Relaxed structures from a DFT study of Si substituting for Al at the Σ5 (310)[001] symmetric tilt grain boundary in θ-CuAl2

They can include metastable forms and reference structures, such as a clean host or a free molecule. Learned potentials proposed many of the starting structures, and made any amorphous part.

A slab (Al111Cu56Si), relaxed in r2SCAN with the first 28 atoms held:
168
Lattice="9.5995 0 0 -2.3999 9.4891 0 0 0 38.23" pbc="T T F"
Cu -1.171 4.779 16.171
Cu 1.175 4.779 16.171
Cu 3.628 4.779 16.171
Cu 5.974 4.779 16.171
Al 2.402 2.585 16.505
Al 7.201 2.585 16.505
Al 0.002 8.845 16.641
Al 4.801 8.845 16.641
Al 0.002 6.408 18.136
Al 4.801 6.408 18.136
Cu 1.198 1.093 18.152
Cu 3.605 1.093 18.152
Cu 5.998 1.093 18.152
Cu 8.405 1.093 18.152
Al 0.002 3.423 18.158
Al 4.801 3.423 18.158
Al 2.402 5.254 18.166
Al 7.201 5.254 18.166
Al 2.402 8.339 18.163
Al 7.201 8.339 18.163
Al 0.002 8.835 19.67
Al 4.801 8.835 19.67
Al 2.402 2.576 19.808
Al 7.201 2.576 19.808
Cu -1.171 4.767 20.154
Cu 1.176 4.767 20.154
Cu 3.628 4.767 20.154
Cu 5.975 4.767 20.154
Al 2.399 0.094 6.5
Al 7.221 0.074 6.494
Al -0.003 6.915 6.597
Al 4.813 6.896 6.592
Cu -1.178 4.757 6.787
Cu 1.199 4.764 6.788
Cu 3.614 4.754 6.817
Cu 6.004 4.751 6.812
Al 0.014 2.629 7.15
Al 2.408 8.739 7.11
Al 7.215 8.73 7.149
Si 4.809 2.848 7.543
Al 2.406 6.349 8.297
Al 7.216 6.326 8.309
Al 2.365 3.236 8.371
Al 7.254 3.235 8.367
Cu 1.216 0.989 8.595
Cu 3.613 1.01 8.565
Cu 6.008 1.006 8.559
Cu 8.401 0.987 8.589
Al 0.02 5.075 9.028
Al 0.013 8.262 8.977
Al 4.813 8.256 8.971
Al 4.81 5.08 9.065
Al 0.003 2.598 10.166
Al 4.802 2.583 10.216
Al 7.21 8.944 10.262
Al 2.412 8.959 10.254
Cu 1.216 6.717 10.55
Cu -1.187 6.706 10.553
Cu 3.607 6.712 10.55
Cu 6.016 6.703 10.556
Al 2.395 4.458 10.768
Al 7.224 4.455 10.767
Al 2.405 1.244 10.854
Al 7.204 1.243 10.851
Al 0.009 5.13 12.144
Al 0.011 8.347 12.106
Al 4.806 8.344 12.104
Al 4.805 5.135 12.155
Cu 1.202 2.885 12.405
Cu 3.596 2.892 12.411
Cu 6.007 2.889 12.406
Cu 8.401 2.885 12.406
Al 0.004 0.639 12.682
Al 4.8 0.638 12.686
Al 2.41 6.981 12.779
Al 7.213 6.98 12.778
Al 2.397 4.545 13.943
Al 7.2 4.545 13.942
Al 2.4 1.352 14.065
Al 7.202 1.352 14.064
Cu -1.193 8.605 14.366
Cu 1.2 8.603 14.366
Cu 3.606 8.604 14.364
Cu 6 8.603 14.362
Al 0.002 6.343 14.543
Al 4.802 6.344 14.546
Al 0.001 3.156 14.627
Al 4.8 3.155 14.629
Al 0 0.77 15.909
Al 4.798 0.77 15.909
Al 2.401 6.987 15.893
Al 7.201 6.987 15.893
Al 0.001 0.749 20.407
Al 4.8 0.75 20.407
Al 2.4 6.973 20.434
Al 7.2 6.972 20.434
Al 0.005 3.139 21.678
Al 4.804 3.14 21.679
Al 0.002 6.321 21.792
Al 4.801 6.321 21.793
Cu -1.194 8.582 21.954
Cu 1.199 8.582 21.958
Cu 3.606 8.582 21.955
Cu 5.998 8.582 21.957
Al 2.403 1.329 22.245
Al 7.203 1.329 22.245
Al 2.401 4.532 22.382
Al 7.2 4.532 22.382
Al 0.005 0.619 23.631
Al 4.805 0.619 23.632
Al 2.407 6.957 23.567
Al 7.207 6.957 23.567
Cu 1.206 2.862 23.896
Cu 3.603 2.865 23.895
Cu 6.006 2.862 23.896
Cu 8.402 2.865 23.894
Al 0.004 5.11 24.185
Al 4.804 5.11 24.185
Al 0.003 8.299 24.218
Al 4.802 8.299 24.218
Al 2.408 1.22 25.435
Al 7.208 1.22 25.434
Al 2.406 4.427 25.538
Al 7.206 4.427 25.537
Cu -1.191 6.677 25.815
Cu 1.207 6.677 25.812
Cu 3.609 6.677 25.815
Cu 6.007 6.677 25.811
Al 0.006 2.605 26.125
Al 4.806 2.605 26.125
Al 2.408 8.916 26.052
Al 7.208 8.916 26.052
Al 0.009 5.015 27.341
Al 4.809 5.015 27.342
Al 0.012 8.231 27.454
Al 4.812 8.231 27.454
Cu 1.214 0.98 27.674
Cu 3.605 0.98 27.672
Cu 6.014 0.98 27.674
Cu 8.405 0.98 27.672
Al 2.406 3.214 27.946
Al 7.206 3.214 27.946
Al 2.406 6.379 28.05
Al 7.206 6.379 28.05
Al 0.006 2.529 29.249
Al 4.806 2.529 29.248
Al 2.411 8.839 29.194
Al 7.211 8.839 29.194
Cu -1.189 4.75 29.592
Cu 1.202 4.75 29.59
Cu 3.611 4.751 29.592
Cu 6.002 4.75 29.591
Al 2.409 0.632 29.934
Al 7.209 0.632 29.934
Al 0.004 6.985 29.869
Al 4.805 6.985 29.869
Al 2.405 6.389 31.034
Al 7.204 6.389 31.035
Al 2.411 3.053 31.092
Al 7.211 3.053 31.092
Cu -1.204 8.523 31.425
Cu 1.216 8.521 31.424
Cu 3.595 8.523 31.424
Cu 6.016 8.521 31.424
Al 0.003 1.2 31.634
Al 4.802 1.201 31.633
Al 0.013 3.917 31.708
Al 4.812 3.917 31.707

A slab (Al111Cu56Si), relaxed in r2SCAN with the first 28 atoms held:
168
Lattice="9.5995 0 0 -2.3999 9.4891 0 0 0 38.23" pbc="T T F"
Cu -1.171 4.779 16.171
Cu 1.175 4.779 16.171
Cu 3.628 4.779 16.171
Cu 5.974 4.779 16.171
Al 2.402 2.585 16.505
Al 7.201 2.585 16.505
Al 0.002 8.845 16.641
Al 4.801 8.845 16.641
Al 0.002 6.408 18.136
Al 4.801 6.408 18.136
Cu 1.198 1.093 18.152
Cu 3.605 1.093 18.152
Cu 5.998 1.093 18.152
Cu 8.405 1.093 18.152
Al 0.002 3.423 18.158
Al 4.801 3.423 18.158
Al 2.402 5.254 18.166
Al 7.201 5.254 18.166
Al 2.402 8.339 18.163
Al 7.201 8.339 18.163
Al 0.002 8.835 19.67
Al 4.801 8.835 19.67
Al 2.402 2.576 19.808
Al 7.201 2.576 19.808
Cu -1.171 4.767 20.154
Cu 1.176 4.767 20.154
Cu 3.628 4.767 20.154
Cu 5.975 4.767 20.154
Al 2.412 0.141 6.516
Al 7.211 0.142 6.516
Al 0.006 6.916 6.587
Al 4.807 6.916 6.588
Cu -1.179 4.747 6.79
Cu 1.201 4.749 6.787
Cu 3.621 4.748 6.79
Cu 6.001 4.749 6.788
Al 2.413 8.763 7.137
Al 7.213 8.762 7.137
Al 0.011 2.615 7.18
Al 4.81 2.616 7.182
Al 2.408 3.214 8.346
Al 7.209 3.214 8.346
Al 2.412 6.342 8.285
Al 7.212 6.342 8.286
Cu 1.214 0.978 8.627
Cu 3.604 0.978 8.627
Cu 6.014 0.978 8.627
Cu 8.404 0.978 8.627
Al 0.016 5.065 9.02
Al 4.815 5.065 9.02
Al 0.011 8.247 8.974
Al 4.811 8.247 8.975
Al 0.004 2.603 10.165
Al 4.803 2.603 10.166
Al 2.41 8.93 10.275
Al 7.21 8.93 10.275
Cu -1.19 6.697 10.545
Cu 1.216 6.697 10.546
Cu 3.61 6.697 10.546
Cu 6.016 6.697 10.547
Al 2.411 4.45 10.757
Al 7.211 4.45 10.757
Al 2.406 1.225 10.879
Al 7.205 1.225 10.88
Al 0.007 5.127 12.141
Al 4.806 5.127 12.142
Al 0.008 8.323 12.114
Al 4.808 8.323 12.114
Cu 1.205 2.885 12.399
Cu 3.602 2.885 12.403
Cu 6.005 2.885 12.399
Cu 8.402 2.886 12.403
Al 0.004 0.637 12.688
Al 4.803 0.637 12.689
Al 2.411 6.974 12.777
Al 7.211 6.974 12.777
Al 2.4 4.539 13.942
Al 7.199 4.539 13.942
Al 2.402 1.351 14.065
Al 7.202 1.35 14.064
Cu -1.194 8.601 14.369
Cu 1.201 8.599 14.367
Cu 3.606 8.601 14.369
Cu 6 8.6 14.368
Al 0.002 6.338 14.539
Al 4.802 6.338 14.54
Al 0.002 3.155 14.627
Al 4.802 3.154 14.628
Al 0 0.771 15.908
Al 4.799 0.769 15.908
Al 2.401 6.984 15.892
Al 7.201 6.984 15.892
Al 0 0.747 20.408
Al 4.8 0.748 20.406
Al 2.4 6.972 20.433
Al 7.198 6.972 20.436
Al 0.003 3.138 21.676
Al 4.803 3.139 21.676
Al 0.001 6.318 21.793
Al 4.8 6.318 21.796
Cu -1.195 8.579 21.955
Cu 1.197 8.578 21.955
Cu 3.604 8.577 21.952
Cu 5.997 8.58 21.96
Al 2.399 1.328 22.242
Al 7.2 1.327 22.242
Al 2.399 4.53 22.381
Al 7.199 4.529 22.381
Al 0.004 0.618 23.632
Al 4.802 0.619 23.62
Al 2.405 6.956 23.57
Al 7.204 6.953 23.567
Cu 1.203 2.861 23.893
Cu 3.6 2.864 23.891
Cu 6.003 2.861 23.894
Cu 8.399 2.863 23.893
Al 0.001 5.106 24.184
Al 4.801 5.103 24.194
Al 0.001 8.297 24.216
Al 4.8 8.291 24.22
Al 2.402 1.221 25.427
Al 7.207 1.214 25.425
Al 2.401 4.419 25.543
Al 7.205 4.417 25.549
Cu -1.196 6.675 25.811
Cu 1.205 6.675 25.812
Cu 3.607 6.665 25.823
Cu 6.004 6.666 25.817
Al 2.412 8.911 26.027
Al 7.199 8.913 26.05
Al 0.003 2.605 26.121
Al 4.805 2.606 26.121
Al 0.004 5.012 27.331
Al 4.809 5 27.367
Al 0.006 8.238 27.43
Al 4.811 8.214 27.466
Cu 3.599 0.973 27.643
Cu 6.017 0.963 27.648
Cu 1.208 0.986 27.676
Cu 8.404 0.976 27.676
Al 2.413 3.208 27.967
Al 7.194 3.204 27.968
Al 2.418 6.347 28.048
Al 7.19 6.369 28.052
Al 2.406 8.831 29.146
Al 4.805 2.456 29.245
Al 0.002 2.568 29.239
Al 7.211 8.837 29.192
Cu -1.193 4.779 29.572
Cu 1.201 4.774 29.571
Cu 3.615 4.701 29.654
Cu 5.993 4.704 29.656
Al -0.011 7.009 29.844
Al 2.409 0.674 29.933
Al 7.205 0.666 29.937
Al 4.815 6.949 29.895
Al 2.381 6.41 31.009
Al 7.225 6.405 31.033
Al 2.32 3.077 31.125
Al 7.295 3.072 31.113
Si 4.806 1.069 31.428
Cu 1.203 8.539 31.389
Cu 3.603 8.528 31.387
Cu 6.023 8.542 31.41
Cu -1.213 8.555 31.411
Al 0.001 1.253 31.637
Al 4.81 3.615 31.731
Al 0.007 4.053 31.727

A slab (Al111Cu56Si), relaxed in r2SCAN with the first 28 atoms held:
168
Lattice="9.5995 0 0 -2.3999 9.4891 0 0 0 38.23" pbc="T T F"
Cu -1.171 4.779 16.171
Cu 1.175 4.779 16.171
Cu 3.628 4.779 16.171
Cu 5.974 4.779 16.171
Al 2.402 2.585 16.505
Al 7.201 2.585 16.505
Al 0.002 8.845 16.641
Al 4.801 8.845 16.641
Al 0.002 6.408 18.136
Al 4.801 6.408 18.136
Cu 1.198 1.093 18.152
Cu 3.605 1.093 18.152
Cu 5.998 1.093 18.152
Cu 8.405 1.093 18.152
Al 0.002 3.423 18.158
Al 4.801 3.423 18.158
Al 2.402 5.254 18.166
Al 7.201 5.254 18.166
Al 2.402 8.339 18.163
Al 7.201 8.339 18.163
Al 0.002 8.835 19.67
Al 4.801 8.835 19.67
Al 2.402 2.576 19.808
Al 7.201 2.576 19.808
Cu -1.171 4.767 20.154
Cu 1.176 4.767 20.154
Cu 3.628 4.767 20.154
Cu 5.975 4.767 20.154
Al 2.453 0.129 6.528
Al 7.17 0.122 6.529
Al -0.081 6.946 6.58
Al 4.89 6.942 6.584
Cu -1.183 4.764 6.798
Cu 1.205 4.816 6.833
Cu 3.619 4.808 6.836
Cu 6.002 4.761 6.796
Al 7.211 8.8 7.121
Al 0.026 2.672 7.214
Al 4.796 2.654 7.199
Al 2.413 8.638 7.27
Al 7.204 3.225 8.347
Si 2.414 6.327 8.281
Al 7.211 6.357 8.291
Al 2.414 3.215 8.371
Cu 1.213 0.996 8.621
Cu 3.61 0.973 8.625
Cu 6.008 0.985 8.617
Cu 8.407 1.006 8.614
Al 0.042 5.093 9.021
Al 4.789 5.08 9.02
Al -0.02 8.277 8.989
Al 4.845 8.281 8.99
Al 0.01 2.624 10.17
Al 4.799 2.613 10.173
Al 2.415 8.969 10.318
Al 7.209 8.954 10.287
Cu -1.185 6.704 10.541
Cu 1.226 6.713 10.515
Cu 3.599 6.709 10.507
Cu 6.014 6.702 10.537
Al 2.411 4.444 10.788
Al 7.21 4.458 10.762
Al 2.4 1.23 10.886
Al 7.21 1.233 10.879
Al 0.012 5.135 12.135
Al 4.802 5.136 12.132
Al 0.007 8.325 12.116
Al 4.808 8.328 12.109
Cu 1.203 2.882 12.413
Cu 3.602 2.884 12.418
Cu 6.004 2.894 12.4
Cu 8.402 2.894 12.401
Al 0.002 0.64 12.697
Al 4.804 0.651 12.713
Al 2.412 6.976 12.76
Al 7.209 6.978 12.769
Al 2.4 4.546 13.942
Al 7.199 4.55 13.939
Al 2.399 1.345 14.069
Al 7.203 1.351 14.059
Cu -1.195 8.599 14.374
Cu 1.2 8.594 14.366
Cu 3.606 8.598 14.365
Cu 5.999 8.6 14.369
Al 0.001 6.336 14.535
Al 4.8 6.337 14.533
Al 0 3.156 14.63
Al 4.804 3.155 14.632
Al -0.001 0.77 15.909
Al 4.799 0.767 15.909
Al 2.401 6.984 15.893
Al 7.199 6.983 15.894
Al 0.001 0.748 20.406
Al 4.8 0.748 20.406
Al 2.401 6.972 20.434
Al 7.199 6.972 20.434
Al 0.004 3.139 21.677
Al 4.804 3.139 21.677
Al 0.001 6.321 21.792
Al 4.801 6.321 21.792
Cu -1.194 8.582 21.954
Cu 1.199 8.582 21.958
Cu 3.606 8.582 21.954
Cu 5.998 8.582 21.958
Al 2.403 1.329 22.245
Al 7.202 1.329 22.245
Al 2.401 4.532 22.381
Al 7.2 4.532 22.381
Al 0.005 0.619 23.631
Al 4.804 0.618 23.631
Al 2.407 6.956 23.566
Al 7.207 6.957 23.566
Cu 1.206 2.862 23.895
Cu 3.603 2.864 23.894
Cu 6.006 2.862 23.895
Cu 8.402 2.865 23.893
Al 0.004 5.11 24.184
Al 4.804 5.109 24.185
Al 0.002 8.3 24.218
Al 4.802 8.3 24.218
Al 2.408 1.22 25.434
Al 7.208 1.22 25.434
Al 2.406 4.427 25.536
Al 7.205 4.427 25.536
Cu -1.191 6.677 25.814
Cu 1.207 6.677 25.811
Cu 3.609 6.677 25.814
Cu 6.006 6.677 25.811
Al 0.007 2.605 26.124
Al 4.806 2.605 26.124
Al 2.408 8.916 26.052
Al 7.208 8.917 26.051
Al 0.009 5.015 27.34
Al 4.809 5.015 27.34
Al 0.012 8.232 27.453
Al 4.811 8.232 27.453
Cu 1.214 0.98 27.673
Cu 3.606 0.98 27.671
Cu 6.014 0.98 27.673
Cu 8.405 0.98 27.672
Al 2.406 3.214 27.945
Al 7.206 3.214 27.945
Al 2.406 6.379 28.049
Al 7.205 6.379 28.049
Al 0.006 2.529 29.247
Al 4.806 2.529 29.247
Al 2.412 8.839 29.192
Al 7.211 8.839 29.192
Cu -1.189 4.751 29.59
Cu 1.202 4.751 29.589
Cu 3.611 4.751 29.59
Cu 6.002 4.751 29.589
Al 2.409 0.633 29.933
Al 7.209 0.633 29.933
Al 0.005 6.985 29.867
Al 4.805 6.985 29.867
Al 2.405 6.389 31.033
Al 7.205 6.389 31.033
Al 2.411 3.053 31.09
Al 7.21 3.054 31.091
Cu -1.204 8.523 31.423
Cu 1.218 8.522 31.422
Cu 3.596 8.523 31.423
Cu 6.017 8.522 31.422
Al 0.005 1.201 31.632
Al 4.805 1.201 31.632
Al 0.012 3.917 31.706
Al 4.812 3.918 31.706

A slab (Al111Cu56Si), relaxed in r2SCAN with the first 28 atoms held:
168
Lattice="9.5995 0 0 -2.3999 9.4891 0 0 0 38.23" pbc="T T F"
Cu -1.171 4.779 16.171
Cu 1.175 4.779 16.171
Cu 3.628 4.779 16.171
Cu 5.974 4.779 16.171
Al 2.402 2.585 16.505
Al 7.201 2.585 16.505
Al 0.002 8.845 16.641
Al 4.801 8.845 16.641
Al 0.002 6.408 18.136
Al 4.801 6.408 18.136
Cu 1.198 1.093 18.152
Cu 3.605 1.093 18.152
Cu 5.998 1.093 18.152
Cu 8.405 1.093 18.152
Al 0.002 3.423 18.158
Al 4.801 3.423 18.158
Al 2.402 5.254 18.166
Al 7.201 5.254 18.166
Al 2.402 8.339 18.163
Al 7.201 8.339 18.163
Al 0.002 8.835 19.67
Al 4.801 8.835 19.67
Al 2.402 2.576 19.808
Al 7.201 2.576 19.808
Cu -1.171 4.767 20.154
Cu 1.176 4.767 20.154
Cu 3.628 4.767 20.154
Cu 5.975 4.767 20.154
Al 2.401 0.143 6.492
Al 7.221 0.121 6.519
Al 0.02 6.923 6.597
Al 4.812 6.91 6.607
Cu -1.172 4.759 6.795
Cu 5.999 4.751 6.796
Cu 1.217 4.765 6.863
Cu 3.609 4.759 6.869
Al 2.403 8.834 7.112
Al 7.222 8.786 7.141
Al 4.783 2.648 7.211
Al 0.043 2.651 7.206
Si 2.409 3.216 8.329
Al 2.414 6.44 8.283
Al 7.212 6.369 8.278
Al 7.213 3.236 8.36
Cu 1.227 1.027 8.634
Cu 3.592 1.03 8.637
Cu 6.014 1.002 8.621
Cu 8.407 0.998 8.613
Al -0.025 5.095 9.036
Al 4.858 5.085 9.043
Al 0.014 8.277 8.982
Al 4.811 8.264 8.982
Al -0.029 2.612 10.187
Al 4.835 2.607 10.192
Al 2.414 8.94 10.268
Al 7.209 8.957 10.278
Cu 1.224 6.688 10.536
Cu 3.605 6.683 10.54
Al 2.412 4.381 10.626
Cu -1.193 6.727 10.552
Cu 6.019 6.722 10.558
Al 7.212 4.472 10.783
Al 2.405 1.201 10.911
Al 7.205 1.231 10.886
Al 0.022 5.129 12.126
Al 4.792 5.122 12.129
Al 0.014 8.311 12.128
Al 4.803 8.331 12.113
Cu 1.208 2.898 12.382
Cu 3.597 2.894 12.386
Cu 6.005 2.887 12.419
Cu 8.399 2.895 12.419
Al 0.002 0.648 12.698
Al 4.802 0.637 12.688
Al 2.411 6.978 12.776
Al 7.211 6.982 12.784
Al 2.4 4.544 13.938
Al 7.198 4.546 13.945
Al 2.402 1.354 14.057
Al 7.201 1.351 14.069
Cu -1.195 8.605 14.374
Cu 1.201 8.601 14.372
Cu 3.606 8.602 14.369
Cu 6 8.602 14.367
Al 0.002 6.339 14.537
Al 4.801 6.337 14.533
Al 0.007 3.157 14.624
Al 4.795 3.156 14.627
Al -0.002 0.773 15.91
Al 4.8 0.771 15.909
Al 2.402 6.984 15.892
Al 7.199 6.985 15.894
Al 0.001 0.747 20.407
Al 4.8 0.748 20.407
Al 2.399 6.972 20.434
Al 7.2 6.972 20.434
Al 0.004 3.138 21.677
Al 4.804 3.138 21.678
Al 0.001 6.319 21.793
Al 4.801 6.32 21.792
Cu -1.194 8.58 21.954
Cu 1.198 8.58 21.959
Cu 3.605 8.58 21.955
Cu 5.998 8.58 21.958
Al 2.403 1.327 22.244
Al 7.202 1.327 22.245
Al 2.401 4.53 22.382
Al 7.2 4.53 22.382
Al 0.004 0.616 23.632
Al 4.804 0.616 23.631
Al 2.407 6.954 23.566
Al 7.207 6.954 23.567
Cu 1.205 2.859 23.895
Cu 3.602 2.862 23.894
Cu 6.005 2.859 23.895
Cu 8.402 2.862 23.894
Al 0.004 5.107 24.186
Al 4.804 5.107 24.185
Al 0.002 8.297 24.218
Al 4.802 8.297 24.218
Al 2.408 1.218 25.435
Al 7.208 1.217 25.435
Al 2.405 4.424 25.537
Al 7.205 4.424 25.537
Cu -1.191 6.674 25.816
Cu 1.207 6.674 25.811
Cu 3.609 6.674 25.815
Cu 6.006 6.674 25.812
Al 0.006 2.602 26.125
Al 4.806 2.602 26.125
Al 2.408 8.914 26.052
Al 7.208 8.913 26.053
Al 0.009 5.012 27.341
Al 4.809 5.012 27.341
Al 0.012 8.228 27.454
Al 4.811 8.228 27.454
Cu 1.214 0.976 27.674
Cu 3.606 0.976 27.673
Cu 6.013 0.976 27.674
Cu 8.405 0.977 27.672
Al 2.406 3.211 27.945
Al 7.205 3.211 27.946
Al 2.406 6.376 28.05
Al 7.205 6.376 28.05
Al 0.006 2.525 29.249
Al 4.806 2.525 29.249
Al 2.412 8.835 29.195
Al 7.211 8.836 29.195
Cu -1.189 4.747 29.592
Cu 1.202 4.747 29.59
Cu 3.611 4.747 29.592
Cu 6.002 4.747 29.591
Al 2.409 0.628 29.935
Al 7.209 0.628 29.935
Al 0.005 6.981 29.869
Al 4.805 6.981 29.868
Al 2.405 6.385 31.034
Al 7.205 6.386 31.034
Al 2.41 3.049 31.092
Al 7.211 3.049 31.092
Cu -1.204 8.518 31.426
Cu 1.217 8.517 31.424
Cu 3.596 8.518 31.425
Cu 6.017 8.518 31.424
Al 0.005 1.197 31.634
Al 4.804 1.196 31.634
Al 0.012 3.914 31.707
Al 4.811 3.913 31.708
